Relaxed structures: RbClF

In RbClF, a fraction x of the Rb atoms was replaced by K. Every composition used one cell of 12 atoms with 4 of these sites, and the atoms and the lattice relaxed.

RbClF (I4/mmm), relaxed in r2SCAN+rVV10 (our DFT code):
{"group": "I4/mmm", "cell": {"a": 3.933, "c": 18.574}, "sites": [["Cl", "4e", 0, 0, 0.4436], ["F", "4e", 0, 0, 0.3148], ["Rb", "4e", 0, 0, 0.1676]]}

RbClF (I4/mmm), relaxed in MS0 (VASP):
{"group": "I4/mmm", "cell": {"a": 4.014, "c": 18.749}, "sites": [["Cl", "4e", 0, 0, 0.4445], ["F", "4e", 0, 0, 0.3165], ["Rb", "4e", 0, 0, 0.1683]]}

KRb3Cl4F4 (Amm2), relaxed in r2SCAN+rVV10 (our DFT code):
{"group": "Amm2", "cell": {"a": 5.498, "b": 5.498, "c": 18.529}, "sites": [["Cl", "2a", 0, 0, 0.4432], ["Cl", "2a", 0, 0, 0.556], ["Cl", "2b", 0.5, 0, 0.0551], ["Cl", "2b", 0.5, 0, 0.9422], ["F", "2a", 0, 0, 0.3169], ["F", "2a", 0, 0, 0.6898], ["F", "2b", 0.5, 0, 0.1856], ["F", "2b", 0.5, 0, 0.8149], ["K", "2a", 0, 0, 0.8284], ["Rb", "2a", 0, 0, 0.168], ["Rb", "2b", 0.5, 0, 0.3328], ["Rb", "2b", 0.5, 0, 0.6672]]}

KRb3Cl4F4 (Amm2), relaxed in MS0 (VASP):
{"group": "Amm2", "cell": {"a": 5.607, "b": 5.605, "c": 18.717}, "sites": [["Cl", "2a", 0, 0, 0.4433], ["Cl", "2a", 0, 0, 0.5543], ["Cl", "2b", 0.5, 0, 0.0541], ["Cl", "2b", 0.5, 0, 0.943], ["F", "2a", 0, 0, 0.319], ["F", "2a", 0, 0, 0.6888], ["F", "2b", 0.5, 0, 0.1843], ["F", "2b", 0.5, 0, 0.817], ["K", "2a", 0, 0, 0.8274], ["Rb", "2a", 0, 0, 0.1687], ["Rb", "2b", 0.5, 0, 0.332], ["Rb", "2b", 0.5, 0, 0.6681]]}

RbKCl2F2 (Cmcm), relaxed in r2SCAN (our DFT code):
{"group": "Cmcm", "cell": {"a": 5.488, "b": 18.617, "c": 5.495}, "sites": [["Cl", "4c", 0, 0.1949, 0.25], ["Cl", "4c", 0, 0.307, 0.25], ["F", "4c", 0, 0.0671, 0.25], ["F", "4c", 0, 0.4386, 0.25], ["K", "4c", 0, 0.4224, 0.75], ["Rb", "4c", 0, 0.0822, 0.75]]}

RbKCl2F2 (Cmcm), relaxed in r2SCAN+rVV10 (our DFT code):
{"group": "Cmcm", "cell": {"a": 5.427, "b": 18.471, "c": 5.432}, "sites": [["Cl", "4c", 0, 0.1946, 0.25], ["Cl", "4c", 0, 0.3077, 0.25], ["F", "4c", 0, 0.0664, 0.25], ["F", "4c", 0, 0.4392, 0.25], ["K", "4c", 0, 0.4215, 0.75], ["Rb", "4c", 0, 0.0825, 0.75]]}

RbKCl2F2 (Cmcm), relaxed in MS0 (VASP):
{"group": "Cmcm", "cell": {"a": 5.528, "b": 18.662, "c": 5.537}, "sites": [["Cl", "4c", 0, 0.195, 0.25], ["Cl", "4c", 0, 0.3061, 0.25], ["F", "4c", 0, 0.0683, 0.25], ["F", "4c", 0, 0.4377, 0.25], ["K", "4c", 0, 0.4227, 0.75], ["Rb", "4c", 0, 0.082, 0.75]]}

K3RbCl4F4 (Amm2), relaxed in r2SCAN (our DFT code):
{"group": "Amm2", "cell": {"a": 5.41, "b": 5.409, "c": 18.563}, "sites": [["Cl", "2a", 0, 0, 0.4432], ["Cl", "2a", 0, 0, 0.5556], ["Cl", "2b", 0.5, 0, 0.0543], ["Cl", "2b", 0.5, 0, 0.9422], ["F", "2a", 0, 0, 0.3171], ["F", "2a", 0, 0, 0.6894], ["F", "2b", 0.5, 0, 0.1877], ["F", "2b", 0.5, 0, 0.8139], ["K", "2a", 0, 0, 0.8286], ["K", "2b", 0.5, 0, 0.3277], ["K", "2b", 0.5, 0, 0.6732], ["Rb", "2a", 0, 0, 0.1671]]}

K3RbCl4F4 (Amm2), relaxed in r2SCAN+rVV10 (our DFT code):
{"group": "Amm2", "cell": {"a": 5.35, "b": 5.35, "c": 18.417}, "sites": [["Cl", "2a", 0, 0, 0.4428], ["Cl", "2a", 0, 0, 0.5562], ["Cl", "2b", 0.5, 0, 0.0548], ["Cl", "2b", 0.5, 0, 0.9416], ["F", "2a", 0, 0, 0.3165], ["F", "2a", 0, 0, 0.6899], ["F", "2b", 0.5, 0, 0.1882], ["F", "2b", 0.5, 0, 0.8133], ["K", "2a", 0, 0, 0.8294], ["K", "2b", 0.5, 0, 0.3284], ["K", "2b", 0.5, 0, 0.6722], ["Rb", "2a", 0, 0, 0.1666]]}

K3RbCl4F4 (Amm2), relaxed in MS0 (VASP):
{"group": "Amm2", "cell": {"a": 5.449, "b": 5.448, "c": 18.615}, "sites": [["Cl", "2a", 0, 0, 0.4454], ["Cl", "2a", 0, 0, 0.5568], ["Cl", "2b", 0.5, 0, 0.0576], ["Cl", "2b", 0.5, 0, 0.9464], ["F", "2a", 0, 0, 0.3112], ["F", "2a", 0, 0, 0.6814], ["F", "2b", 0.5, 0, 0.1847], ["F", "2b", 0.5, 0, 0.8131], ["K", "2a", 0, 0, 0.1715], ["K", "2b", 0.5, 0, 0.3265], ["K", "2b", 0.5, 0, 0.6726], ["Rb", "2a", 0, 0, 0.8327]]}

KClF (I4/mmm), relaxed in r2SCAN (our DFT code):
{"group": "I4/mmm", "cell": {"a": 3.764, "c": 18.483}, "sites": [["Cl", "4e", 0, 0, 0.4437], ["F", "4e", 0, 0, 0.3131], ["K", "4e", 0, 0, 0.1718]]}

KClF (I4/mmm), relaxed in r2SCAN+rVV10 (our DFT code):
{"group": "I4/mmm", "cell": {"a": 3.724, "c": 18.336}, "sites": [["Cl", "4e", 0, 0, 0.4432], ["F", "4e", 0, 0, 0.3125], ["K", "4e", 0, 0, 0.1711]]}

KClF (I4/mmm), relaxed in MS0 (VASP):
{"group": "I4/mmm", "cell": {"a": 3.792, "c": 18.53}, "sites": [["Cl", "4e", 0, 0, 0.4442], ["F", "4e", 0, 0, 0.3142], ["K", "4e", 0, 0, 0.1721]]}
